Relaxed structures from a DFT study of the I2 stacking fault on (0001) in a random wurtzite Al0.917Y0.083N alloy

They can include metastable forms and reference structures, such as a clean host or a free molecule. Learned potentials proposed many of the starting structures, and made any amorphous part.

The alloy (Al66N72Y6), relaxed in r2SCAN:
144
Lattice="9.5076 -5.4892 0 0 10.9784 0 0 1.8297 15.1793" pbc="T T T"
Y 6.315 -1.791 0.151
Al 1.552 0.907 0.241
Al 4.717 6.409 0.208
Al 8.007 0.934 0.31
Al 4.677 0.951 0.323
Al 3.117 3.644 0.262
Al 6.382 3.614 0.264
Al 9.506 3.627 0.282
Al 0.058 3.699 0.297
Al 7.911 6.337 0.347
Al 1.601 6.408 0.258
Al 3.087 9.176 0.278
N 2.952 3.548 2.125
N 6.531 3.517 2.109
N 4.726 6.685 2.057
N 9.475 -1.804 2.207
N 1.56 0.884 2.181
N 4.734 0.923 2.215
N 7.987 0.879 2.211
N 1.613 6.403 2.173
N 0.06 9.099 2.179
N 3.16 9.208 2.185
N 7.895 6.389 2.344
N 6.34 -1.724 2.356
Al 3.125 1.801 2.784
Al 6.391 1.763 2.766
Al 0.061 1.876 2.793
Al 7.992 4.432 2.77
Al 1.545 4.582 2.792
Y 4.76 4.604 2.76
Al 0.034 7.293 2.806
Al 3.146 7.408 2.776
Al 6.25 7.447 2.802
Al 1.577 10.061 2.779
Al 4.719 -0.876 2.852
Al 7.937 -0.895 2.856
N 7.921 4.24 4.631
N 4.697 -0.874 4.742
N 7.93 -0.91 4.746
N 6.345 1.768 4.686
N 3.246 1.861 4.692
N 0.238 1.974 4.726
N 1.656 4.632 4.695
N 0.027 7.262 4.712
N 3.13 7.349 4.688
N 6.053 7.46 4.66
N 1.571 10.047 4.688
N 4.784 4.588 4.971
Y 7.858 6.353 5.125
Al 6.285 -1.768 5.306
Al 1.714 0.897 5.262
Al 4.784 0.914 5.303
Al 7.936 0.914 5.323
Al 0.069 3.784 5.3
Al 1.608 6.429 5.304
Al 0.025 9.069 5.308
Al 3.16 9.156 5.328
Al 6.341 3.541 5.38
Al 3.167 3.656 5.37
Al 4.657 6.454 5.399
N 1.829 0.765 7.125
N 6.367 -1.83 7.232
N 4.858 0.879 7.197
N 7.936 0.964 7.235
N 0.026 3.942 7.177
N 1.621 6.493 7.198
N 3.215 9.128 7.245
N 0 9.168 7.227
N 3.137 3.63 7.272
N 6.319 3.581 7.283
N 7.665 6.251 7.305
N 4.686 6.419 7.289
Al 4.789 -0.921 7.838
Al 7.92 -0.841 7.832
Y 0.008 1.82 7.76
Al 3.286 1.757 7.756
Al 4.748 4.566 7.805
Al 1.62 4.706 7.812
Al 0.025 7.336 7.807
Al 1.632 10.013 7.819
Al 6.366 1.795 7.865
Al 7.866 4.497 7.885
Al 3.165 7.349 7.874
Al 6.252 7.324 7.869
N 3.36 1.658 9.611
N 1.622 4.815 9.697
N 0.036 7.333 9.712
N 4.795 -0.935 9.782
N 7.935 -0.901 9.784
N 6.389 1.804 9.805
N 7.887 4.522 9.814
N 4.765 4.574 9.762
N 3.188 7.37 9.791
N 6.294 7.367 9.775
N 1.563 10.053 9.754
N 9.338 -3.769 9.943
Al 3.187 -0.067 10.332
Al 4.766 2.696 10.279
Al 7.994 2.699 10.338
Al 6.336 5.555 10.35
Al 7.865 -2.733 10.431
Al 6.348 -0.005 10.428
Al 9.458 5.417 10.446
Al 0.018 5.538 10.355
Al 3.215 5.56 10.382
Al 1.59 8.231 10.378
Al 4.748 8.253 10.403
Y 1.671 2.76 10.482
N 4.447 2.648 12.147
N 8.162 2.616 12.204
N 7.923 -2.692 12.338
N 3.068 -0.033 12.259
N 0.062 5.429 12.286
N 3.19 5.479 12.33
N 6.334 5.74 12.263
N 1.62 8.206 12.3
N 4.717 8.27 12.324
N 6.318 0.026 12.419
N 9.479 5.445 12.366
N 1.507 2.726 12.674
Y 6.319 3.614 12.813
Al 6.326 -1.881 12.919
Al 4.58 0.916 12.863
Al 8.052 0.895 12.888
Al 1.604 6.395 12.916
Al 7.938 6.47 12.939
Al 0.066 9.104 12.934
Al 3.141 9.156 12.906
Al 9.453 -1.815 13.037
Al 1.528 0.869 13.017
Al 3.103 3.656 13.009
Al 4.738 6.463 12.952
N 4.475 1.068 14.735
N 8.165 1.044 14.754
N 1.614 6.422 14.823
N 6.35 8.895 14.778
N 0.034 9.159 14.846
N 3.152 9.181 14.81
N 3.146 3.691 14.885
N 4.739 6.365 14.917
N 7.948 6.374 14.862
N 1.519 11.87 14.901
N 9.44 -1.801 14.953
N 6.341 3.59 15.004

The alloy (Al66N72Y6), relaxed in r2SCAN:
144
Lattice="9.5076 -5.4892 0 0 10.9784 0 1.5846 -0.9149 15.1826" pbc="T T T"
Y 6.319 -1.793 0.14
Al 1.558 0.907 0.247
Al 4.724 6.41 0.203
Al 8.013 0.942 0.312
Al 4.671 0.954 0.328
Al 3.122 3.638 0.258
Al 6.386 3.61 0.267
Al 9.513 3.629 0.284
Al 0.066 3.7 0.288
Al 7.922 6.332 0.339
Al 1.606 6.417 0.253
Al 3.084 9.178 0.282
N 4.727 6.693 2.049
N 2.955 3.544 2.123
N 6.534 3.518 2.113
N 3.155 -1.768 2.195
N 9.478 -1.805 2.196
N 1.565 0.883 2.178
N 4.731 0.928 2.221
N 7.99 0.887 2.212
N 9.571 3.612 2.182
N 1.613 6.409 2.166
N 7.903 6.391 2.329
N 6.339 -1.721 2.354
Y 4.764 4.61 2.745
Al 9.573 -3.614 2.786
Al 6.259 -3.535 2.79
Al 7.942 -0.892 2.842
Al 3.124 1.802 2.792
Al 6.389 1.765 2.772
Al 9.545 1.804 2.808
Al 7.993 4.442 2.768
Al 1.546 4.585 2.781
Al 3.146 7.406 2.777
Al 1.575 10.067 2.789
Al 4.72 -0.871 2.856
N 7.918 4.255 4.627
N 6.063 7.452 4.643
N 9.756 -3.514 4.711
N 7.937 -0.909 4.729
N 6.336 1.769 4.699
N 9.532 1.767 4.713
N 3.24 1.866 4.698
N 1.655 4.638 4.682
N 3.124 7.342 4.696
N 1.562 10.057 4.701
N 4.696 -0.868 4.758
N 4.791 4.601 4.952
Y 7.877 6.367 5.147
Al 6.3 -1.778 5.274
Al 9.581 -1.71 5.285
Al 1.713 0.908 5.289
Al 4.767 0.927 5.326
Al 7.929 0.909 5.321
Al 9.518 3.57 5.296
Al 3.174 3.674 5.344
Al 1.599 6.421 5.322
Al 3.147 9.152 5.317
Al 6.339 3.552 5.373
Al 4.667 6.461 5.396
N 6.393 -1.854 7.182
N 9.538 -1.551 7.153
N 1.836 0.779 7.171
N 4.807 0.903 7.244
N 7.907 0.949 7.236
N 9.474 3.644 7.199
N 3.155 3.676 7.225
N 1.596 6.467 7.238
N 3.181 9.116 7.223
N 6.32 3.599 7.275
N 7.721 6.28 7.33
N 4.705 6.44 7.295
Al 4.796 -0.962 7.742
Y 9.553 -3.63 7.846
Al 7.921 -0.862 7.807
Al 9.491 1.83 7.832
Al 3.259 1.864 7.805
Al 4.757 4.586 7.809
Al 1.629 4.66 7.817
Al 1.578 9.982 7.782
Al 6.346 1.813 7.867
Al 7.874 4.511 7.872
Al 3.151 7.34 7.871
Al 6.287 7.322 7.894
N 4.922 -1.085 9.605
N 3.198 2.056 9.701
N 1.625 4.589 9.722
N 1.362 9.937 9.684
N 6.367 -3.665 9.832
N 7.963 -0.939 9.775
N 6.342 1.81 9.794
N 9.456 1.789 9.769
N 4.782 4.615 9.756
N 7.887 4.573 9.781
N 3.137 7.321 9.785
N 9.526 -3.643 10.056
Al 6.331 -0.066 10.289
Al 9.569 -0.038 10.314
Y 3.174 -0.025 10.388
Al 1.628 2.811 10.44
Al 4.791 2.811 10.384
Al 7.911 2.781 10.373
Al 3.191 5.489 10.372
Al 6.339 5.495 10.39
Al 9.45 5.457 10.439
Al 1.512 8.179 10.383
Al 4.761 8.177 10.362
Al 7.918 -2.732 10.502
N 6.041 -0.113 12.156
N 9.75 -0.122 12.186
N 9.534 -5.483 12.343
N 1.677 2.703 12.346
N 4.781 2.739 12.329
N 7.923 2.969 12.28
N 3.219 5.465 12.297
N 6.317 5.516 12.32
N 1.555 8.214 12.315
N 4.655 8.201 12.279
N 7.895 -2.704 12.476
N 3.089 -0.024 12.601
Y 7.901 0.847 12.832
Al 6.159 -1.83 12.894
Al 9.65 -1.838 12.904
Al 3.212 3.662 12.94
Al 7.93 6.341 12.917
Al 1.659 6.373 12.906
Al 4.741 6.41 12.907
Al 1.546 0.924 13.031
Al 4.678 0.904 12.976
Al 6.331 3.71 12.956
Al 9.525 3.701 12.953
Al 3.113 9.11 12.999
N 6.057 -1.675 14.76
N 9.755 -1.69 14.767
N 3.212 3.687 14.838
N 7.947 6.143 14.775
N 1.623 6.424 14.828
N 4.745 6.44 14.811
N 11.038 -4.55 14.946
N 4.725 0.944 14.865
N 6.329 3.618 14.922
N 9.538 3.618 14.869
N 3.103 9.132 14.888
N 7.925 0.842 15.019

The alloy (Al66N72Y6), relaxed in r2SCAN:
144
Lattice="9.5076 -5.4892 0 0 10.9784 0 -1.5846 -0.9149 15.1749" pbc="T T T"
Y 6.311 -1.799 0.15
Al 1.553 0.909 0.248
Al 4.727 6.416 0.206
Al 3.088 -1.801 0.283
Al 8.004 0.946 0.316
Al 4.674 0.955 0.321
Al 3.119 3.643 0.256
Al 6.39 3.617 0.271
Al 0.055 3.702 0.299
Al 7.917 6.336 0.346
Al 1.601 6.415 0.254
Al 0 9.119 0.288
N 2.952 3.546 2.12
N 6.535 3.52 2.117
N 4.733 6.698 2.052
N 3.16 -1.768 2.193
N 1.559 0.885 2.186
N 4.733 0.928 2.212
N 7.988 0.888 2.217
N -0.033 3.685 2.212
N 1.613 6.409 2.166
N 0.06 9.101 2.187
N 7.899 -4.588 2.341
N 6.341 -1.724 2.356
Y 4.757 4.611 2.744
Al 6.261 -3.532 2.806
Al 1.577 -0.915 2.787
Al 3.125 1.803 2.784
Al 6.386 1.764 2.771
Al 0.06 1.875 2.799
Al 7.992 4.441 2.778
Al 1.549 4.587 2.784
Al 0.038 7.294 2.813
Al 3.146 7.405 2.773
Al 4.724 -0.869 2.851
Al 7.935 -0.889 2.851
N 7.918 4.247 4.639
N 6.065 -3.522 4.662
N 1.573 -0.933 4.7
N 4.704 -0.866 4.742
N 7.924 -0.905 4.74
N 6.33 1.762 4.691
N 3.241 1.862 4.69
N 0.238 1.973 4.733
N 1.66 4.638 4.684
N 0.03 7.256 4.722
N 3.128 7.333 4.685
N 4.774 4.592 4.954
Y 7.866 -4.624 5.167
Al 3.177 -1.839 5.299
Al 6.286 -1.77 5.304
Al 1.72 0.899 5.272
Al 4.764 0.919 5.327
Al 7.927 0.919 5.323
Al 0.072 3.797 5.273
Al 1.607 6.419 5.332
Al 0.02 9.061 5.309
Al 6.324 3.539 5.358
Al 3.162 3.657 5.364
Al 4.663 6.454 5.394
N 1.846 0.764 7.143
N 0.035 3.983 7.131
N 3.252 -1.891 7.187
N 6.371 -1.837 7.232
N 4.805 0.887 7.245
N 7.909 0.975 7.233
N 6.287 3.577 7.243
N -0.006 9.15 7.223
N 3.127 3.633 7.266
N 4.714 6.419 7.285
N 1.62 6.475 7.255
N 7.723 -4.712 7.368
Al 1.676 -1.012 7.736
Al 4.782 -0.939 7.824
Al 7.927 -0.837 7.794
Al 3.252 1.799 7.842
Y 0.065 1.898 7.757
Al 4.737 4.571 7.79
Al -0.003 7.329 7.836
Al 6.276 -3.661 7.904
Al 6.331 1.805 7.866
Al 7.832 4.468 7.855
Al 1.62 4.672 7.854
Al 3.189 7.335 7.882
N 1.762 -1.09 9.599
N 7.955 -0.91 9.708
N 7.706 4.407 9.737
N 4.717 4.601 9.721
N 6.334 -3.636 9.834
N 4.792 -0.935 9.777
N 3.185 1.824 9.779
N 6.29 1.777 9.793
N 1.618 4.616 9.778
N -0.022 7.301 9.761
N 3.208 7.305 9.811
N 0.046 2.044 9.938
Al 3.164 -0.057 10.276
Al 6.396 -0.046 10.322
Al 4.754 2.811 10.346
Al 1.598 8.163 10.342
Al 4.757 -2.735 10.445
Al 7.924 -2.691 10.428
Al 7.861 2.662 10.399
Al 0.012 5.475 10.367
Al 3.181 5.499 10.387
Al 6.285 5.477 10.366
Y 0.011 -0.073 10.454
Al 1.651 2.816 10.452
N 2.862 -0.101 12.145
N 6.569 -0.114 12.194
N 7.966 -2.78 12.342
N 7.901 2.72 12.326
N 4.758 3.004 12.257
N 0.04 5.462 12.293
N 3.148 5.527 12.312
N 6.365 5.529 12.289
N 1.484 8.203 12.263
N 4.733 -2.706 12.43
N 1.635 2.755 12.381
N -0.084 -0.025 12.651
Y 4.724 0.88 12.81
Al 2.995 -1.826 12.869
Al 6.457 -1.827 12.91
Al 7.991 0.882 12.913
Al 0.024 3.656 12.931
Al 6.362 3.727 12.927
Al 1.567 6.41 12.898
Al 4.763 6.353 12.895
Al 7.872 -4.553 13.032
Al 1.51 0.912 12.991
Al 3.173 3.731 12.971
Al -0.053 9.103 13.017
N 2.89 -1.675 14.739
N 6.57 -1.689 14.773
N 7.957 0.934 14.83
N 0.029 3.684 14.832
N 4.779 6.144 14.755
N 1.574 6.438 14.803
N 7.858 -4.546 14.948
N 1.556 0.944 14.874
N 3.164 3.627 14.931
N 6.37 3.629 14.853
N -0.065 9.126 14.899
N 4.755 0.853 15.001

The alloy (Al66N72Y6), relaxed in r2SCAN:
144
Lattice="9.5076 -5.4892 0 0 10.9784 0 1.5846 0.9149 15.1732" pbc="T T T"
Y 6.341 -1.813 0.193
Al 3.093 3.617 0.245
Al 4.732 6.398 0.211
Al 1.554 0.913 0.309
Al 4.662 0.944 0.296
Al 8.01 0.952 0.31
Al 6.369 3.606 0.305
Al 9.53 3.644 0.293
Al 0.056 3.712 0.303
Al 7.927 6.333 0.345
Al 1.606 6.419 0.254
Al 3.112 9.178 0.288
N 2.931 3.524 2.112
N 6.517 3.524 2.147
N 4.734 6.688 2.058
N 9.465 -1.804 2.218
N 1.558 0.88 2.22
N 4.719 0.927 2.206
N 7.988 0.889 2.217
N 9.577 3.614 2.193
N 1.612 6.404 2.167
N 3.16 9.208 2.203
N 6.339 -1.724 2.377
N 7.903 6.394 2.35
Y 4.732 4.601 2.75
Al 9.566 -3.612 2.817
Al 3.122 1.795 2.809
Al 6.38 1.762 2.771
Al 9.546 1.804 2.814
Al 7.99 4.436 2.778
Al 1.54 4.582 2.783
Al 3.145 7.402 2.774
Al 6.256 7.44 2.812
Al 1.58 10.059 2.812
Al 4.718 -0.867 2.857
Al 7.935 -0.884 2.864
N 7.923 4.24 4.639
N 4.7 -0.864 4.747
N 7.922 -0.907 4.748
N 6.336 1.765 4.697
N 9.537 1.764 4.722
N 3.239 1.861 4.716
N 1.656 4.633 4.683
N 3.121 7.333 4.688
N 6.055 7.457 4.663
N 1.574 10.052 4.727
N 9.747 -3.521 4.756
N 4.783 4.587 4.959
Y 7.855 6.348 5.147
Al 6.281 -1.773 5.308
Al 9.575 -1.697 5.286
Al 1.72 0.901 5.319
Al 4.777 0.92 5.33
Al 7.929 0.916 5.329
Al 9.526 3.567 5.316
Al 1.601 6.415 5.331
Al 3.174 9.139 5.312
Al 6.336 3.543 5.377
Al 3.163 3.667 5.368
Al 4.658 6.451 5.391
N 9.522 -1.521 7.143
N 6.356 -1.844 7.233
N 1.844 0.778 7.221
N 4.836 0.898 7.234
N 7.917 0.965 7.238
N 9.498 3.651 7.223
N 3.239 9.094 7.202
N 6.314 3.596 7.285
N 3.127 3.664 7.254
N 7.68 6.254 7.332
N 4.692 6.42 7.273
N 1.605 6.464 7.251
Y 9.503 -3.613 7.752
Al 4.774 -0.922 7.822
Al 7.905 -0.848 7.805
Al 3.301 1.84 7.817
Al 9.507 1.828 7.842
Al 4.738 4.584 7.799
Al 1.658 9.953 7.764
Al 6.36 1.815 7.877
Al 7.876 4.493 7.885
Al 1.596 4.661 7.852
Al 3.168 7.327 7.872
Al 6.248 7.304 7.888
N 1.636 9.79 9.614
N 4.765 -0.91 9.745
N 7.899 -0.934 9.713
N 3.403 1.97 9.683
N 4.743 4.627 9.716
N 6.398 1.83 9.793
N 9.488 1.781 9.765
N 7.927 4.521 9.802
N 1.562 4.575 9.768
N 3.181 7.283 9.773
N 6.281 7.318 9.796
N 9.318 -3.572 9.924
Al 7.931 0.84 10.327
Al 4.824 0.932 10.34
Al 9.558 3.61 10.3
Al 3.19 3.721 10.345
Al 6.268 3.681 10.323
Al 1.588 6.411 10.349
Al 3.22 9.086 10.342
Al 6.341 -1.845 10.353
Al 9.462 -1.785 10.422
Y 1.653 0.858 10.408
Al 4.736 6.401 10.379
Al 7.839 6.366 10.395
N 7.925 0.655 12.228
N 4.72 0.931 12.249
N 6.079 3.772 12.22
N 9.753 3.818 12.193
N 6.35 -1.876 12.291
N 3.085 3.692 12.291
N 7.889 6.313 12.318
N 4.718 6.439 12.311
N 1.601 6.456 12.252
N 3.233 9.198 12.275
N 9.509 -1.841 12.351
N 1.617 0.973 12.598
Al 6.266 -0.041 12.845
Y 7.923 2.755 12.822
Al 7.935 -2.835 12.868
Al 9.585 -0.009 12.869
Al 4.642 2.76 12.878
Al 3.148 5.519 12.897
Al 6.256 5.504 12.934
Al 4.761 8.249 12.895
Al 1.675 8.286 12.879
Al 3.196 0.015 12.994
Al 1.563 2.789 13.019
Al 9.543 5.526 12.984
N 6.105 0.124 14.734
N 9.741 0.146 14.751
N 4.683 2.745 14.803
N 3.19 5.518 14.811
N 7.953 7.969 14.754
N 1.629 8.272 14.813
N 4.752 8.264 14.807
N 3.142 0.007 14.892
N 6.308 5.43 14.918
N 9.518 5.434 14.902
N 11.06 -2.706 14.953
N 7.919 2.684 15.022

The alloy (Al66N72Y6), relaxed in r2SCAN:
144
Lattice="9.5076 -5.4892 0 0 10.9784 0 -1.5846 0.9149 15.1667" pbc="T T T"
Y 6.365 -1.831 0.228
Al 4.733 6.405 0.208
Al 1.561 0.912 0.306
Al 4.673 0.943 0.327
Al 8.014 0.937 0.305
Al 3.11 3.633 0.27
Al 6.381 3.608 0.285
Al 0.067 3.691 0.28
Al 7.934 6.323 0.324
Al 1.607 6.422 0.267
Al 0.015 9.128 0.289
Al 3.098 9.185 0.288
N 2.947 3.538 2.137
N 6.528 3.524 2.13
N 4.734 6.695 2.055
N 3.149 -1.766 2.207
N 1.559 0.886 2.221
N 4.721 0.933 2.231
N 7.99 0.883 2.213
N -0.039 3.674 2.206
N 1.612 6.406 2.177
N 0.069 9.105 2.191
N 7.905 6.395 2.345
N 6.34 -1.723 2.403
Al 6.252 -3.538 2.82
Al 3.124 1.802 2.822
Al 6.386 1.764 2.77
Al 0.062 1.876 2.825
Al 7.994 4.435 2.774
Al 1.542 4.583 2.787
Y 4.753 4.609 2.757
Al 0.037 7.293 2.811
Al 3.145 7.406 2.777
Al 1.576 10.065 2.816
Al 4.713 -0.866 2.864
Al 7.942 -0.886 2.866
N 7.922 4.235 4.634
N 7.923 -0.903 4.746
N 6.336 1.768 4.698
N 3.234 1.859 4.734
N 1.653 4.633 4.689
N 0.027 7.256 4.717
N 3.123 7.332 4.69
N 6.047 7.455 4.669
N 1.572 10.058 4.731
N 4.695 -0.867 4.758
N 0.241 1.972 4.774
N 4.783 4.585 4.966
Y 7.85 6.346 5.127
Al 6.283 -1.772 5.308
Al 1.721 0.898 5.343
Al 4.777 0.92 5.333
Al 7.929 0.92 5.331
Al 0.061 3.804 5.29
Al 1.6 6.419 5.326
Al 0.02 9.057 5.313
Al 3.166 9.136 5.319
Al 6.338 3.543 5.382
Al 3.163 3.668 5.378
Al 4.654 6.447 5.405
N -0.003 3.992 7.144
N 6.36 -1.841 7.234
N 4.836 0.893 7.239
N 7.913 0.978 7.237
N 1.602 6.47 7.238
N -0.005 9.143 7.213
N 3.223 9.084 7.209
N 1.84 0.775 7.267
N 6.325 3.6 7.286
N 3.129 3.665 7.273
N 7.665 6.265 7.299
N 4.687 6.41 7.29
Y -0.029 1.897 7.713
Al 4.764 -0.94 7.808
Al 7.893 -0.821 7.829
Al 3.313 1.841 7.832
Al 4.756 4.572 7.821
Al 1.583 4.676 7.841
Al 0.001 7.324 7.839
Al 1.647 9.935 7.795
Al 6.357 1.82 7.879
Al 7.894 4.515 7.863
Al 3.159 7.315 7.883
Al 6.243 7.307 7.887
N 4.741 -0.963 9.713
N 3.432 1.963 9.713
N 1.536 4.594 9.739
N -0.011 7.282 9.748
N 1.614 9.764 9.666
N 7.866 -0.866 9.753
N 6.381 1.837 9.789
N 4.791 4.582 9.755
N 7.983 4.587 9.756
N 3.174 7.245 9.787
N 6.271 7.32 9.796
N -0.215 1.984 9.876
Al 4.836 0.845 10.312
Y 1.617 0.884 10.304
Al 3.157 3.744 10.301
Al 6.402 3.689 10.323
Al 6.326 -1.842 10.357
Al 7.933 0.931 10.357
Al -0.078 3.75 10.415
Al 1.567 6.405 10.374
Al 4.744 6.363 10.372
Al 7.85 6.424 10.399
Al 3.202 9.047 10.357
Al 0.007 9.084 10.35
N 4.755 0.621 12.215
N 2.917 3.783 12.207
N 6.553 3.775 12.217
N 7.923 -4.545 12.332
N 6.345 -1.878 12.292
N 7.947 0.956 12.259
N -0.078 3.719 12.34
N 4.74 6.324 12.287
N 1.553 6.447 12.303
N 3.179 9.094 12.298
N 0.053 9.187 12.277
N 1.56 0.941 12.477
Al 6.422 -0.044 12.845
Y 4.733 2.718 12.821
Al 7.905 -2.743 12.939
Al 3.114 -0.061 12.914
Al 1.48 2.79 12.937
Al 8.001 2.781 12.886
Al -0.013 5.533 12.918
Al 3.101 5.516 12.914
Al 6.38 5.511 12.917
Al 4.774 8.142 12.86
Al 1.583 8.252 12.896
Al -0.025 0.016 12.955
N 6.579 0.126 14.73
N 4.788 7.966 14.74
N 2.968 0.108 14.8
N 1.532 2.766 14.848
N 0.033 5.524 14.827
N -1.54 8.263 14.818
N 1.578 8.27 14.807
N 7.898 -2.741 14.891
N 3.15 5.439 14.903
N 6.363 5.438 14.851
N -0.058 10.991 14.865
N 4.754 2.677 15.022

The alloy (Al66N72Y6), relaxed in r2SCAN:
144
Lattice="9.5076 -5.4892 0 0 10.9784 0 0 -1.8297 15.1759" pbc="T T T"
Y 6.336 -1.823 0.192
Al 4.716 6.397 0.21
Al 3.094 -1.784 0.256
Al 1.552 0.909 0.311
Al 4.683 0.934 0.326
Al 8.018 0.934 0.308
Al 3.103 3.622 0.268
Al 6.384 3.607 0.276
Al 0.056 3.69 0.293
Al 7.907 6.318 0.347
Al 1.604 6.435 0.286
Al 0.019 9.144 0.27
N 2.947 3.531 2.134
N 6.536 3.52 2.119
N 4.728 6.688 2.058
N 3.155 -1.762 2.182
N 9.468 -1.814 2.212
N 1.559 0.881 2.221
N 4.731 0.923 2.226
N 7.995 0.88 2.216
N 1.613 6.414 2.189
N 0.073 9.112 2.175
N 7.894 -4.591 2.354
N 6.339 -1.726 2.378
Y 4.757 4.601 2.746
Al 6.25 -3.538 2.816
Al 1.582 -0.917 2.81
Al 3.128 1.795 2.812
Al 6.392 1.761 2.767
Al 0.058 1.874 2.818
Al 7.996 4.433 2.773
Al 1.542 4.583 2.783
Al 0.038 7.299 2.812
Al 3.146 7.411 2.776
Al 4.718 -0.872 2.861
Al 7.939 -0.891 2.864
N 7.925 4.232 4.63
N 6.054 -3.518 4.67
N 1.576 -0.927 4.722
N 6.339 1.766 4.694
N 3.239 1.859 4.721
N 1.652 4.633 4.684
N 0.03 7.258 4.719
N 3.126 7.341 4.69
N 4.698 -0.87 4.754
N 7.924 -0.907 4.75
N 0.239 1.972 4.76
N 4.791 4.587 4.949
Y 7.857 -4.636 5.13
Al 3.17 -1.837 5.327
Al 6.284 -1.771 5.317
Al 1.718 0.898 5.318
Al 4.779 0.918 5.325
Al 7.932 0.917 5.328
Al 0.066 3.797 5.296
Al 1.605 6.418 5.321
Al 0.022 9.059 5.314
Al 6.34 3.541 5.378
Al 3.167 3.672 5.359
Al 4.657 6.446 5.391
N 3.228 -1.881 7.225
N 6.36 -1.838 7.25
N 1.837 0.773 7.219
N 4.833 0.895 7.229
N 7.923 0.973 7.237
N 3.137 3.674 7.244
N 9.501 3.659 7.215
N 0.011 3.978 7.161
N 1.615 6.466 7.234
N 7.684 -4.73 7.306
N 6.321 3.59 7.284
N 4.69 6.406 7.273
Y 9.497 -3.612 7.742
Al 1.64 -1.022 7.794
Al 4.769 -0.92 7.83
Al 7.906 -0.826 7.832
Al 3.291 1.846 7.788
Al 4.755 4.57 7.817
Al 1.608 4.67 7.846
Al 0.018 7.328 7.823
Al 6.251 -3.689 7.863
Al 6.358 1.808 7.873
Al 7.88 4.496 7.884
Al 3.171 7.321 7.874
N 3.376 1.989 9.637
N 1.589 -1.168 9.664
N 0.029 7.295 9.721
N 6.283 -3.691 9.751
N 4.752 -0.909 9.76
N 7.887 -0.873 9.766
N 6.386 1.805 9.787
N 7.931 4.537 9.797
N 1.588 4.593 9.76
N 4.792 4.592 9.751
N 3.196 7.278 9.779
N 9.302 -3.535 9.912
Al 3.187 -1.89 10.336
Al 6.336 -1.893 10.308
Al 7.988 0.945 10.333
Al 4.769 0.955 10.308
Al 3.21 3.723 10.34
Al 7.841 -4.595 10.398
Al 9.473 -1.742 10.396
Y 1.638 0.895 10.412
Al 6.335 3.626 10.36
Al 9.506 3.599 10.36
Al 1.601 6.418 10.364
Al 4.755 6.377 10.371
N 6.342 -2.101 12.211
N 3.141 -1.795 12.25
N 4.481 1.014 12.206
N 8.15 1.044 12.223
N 7.894 -4.641 12.34
N 6.313 3.577 12.279
N 0.02 3.731 12.294
N 3.128 3.694 12.291
N 4.748 6.348 12.306
N 1.634 6.45 12.284
N 0.02 9.2 12.298
N 1.495 0.946 12.604
Al 4.68 -2.787 12.841
Al 8 -2.787 12.846
Y 6.331 -0.015 12.835
Al 4.673 2.76 12.907
Al 7.972 2.784 12.902
Al 6.326 5.386 12.88
Al 0.083 5.545 12.911
Al 3.157 5.505 12.899
Al 1.58 8.265 12.9
Al 9.451 -5.498 13.021
Al 3.083 0.002 12.982
Al 1.559 2.801 12.981
N 4.524 -2.615 14.731
N 8.156 -2.623 14.739
N 7.946 2.702 14.84
N 6.35 5.215 14.76
N 0.044 5.529 14.836
N 3.155 5.525 14.811
N 1.533 8.264 14.823
N 3.13 -0.008 14.877
N 4.728 2.684 14.9
N 1.612 2.8 14.88
N 9.449 -5.501 14.954
N 6.345 -0.072 15.03
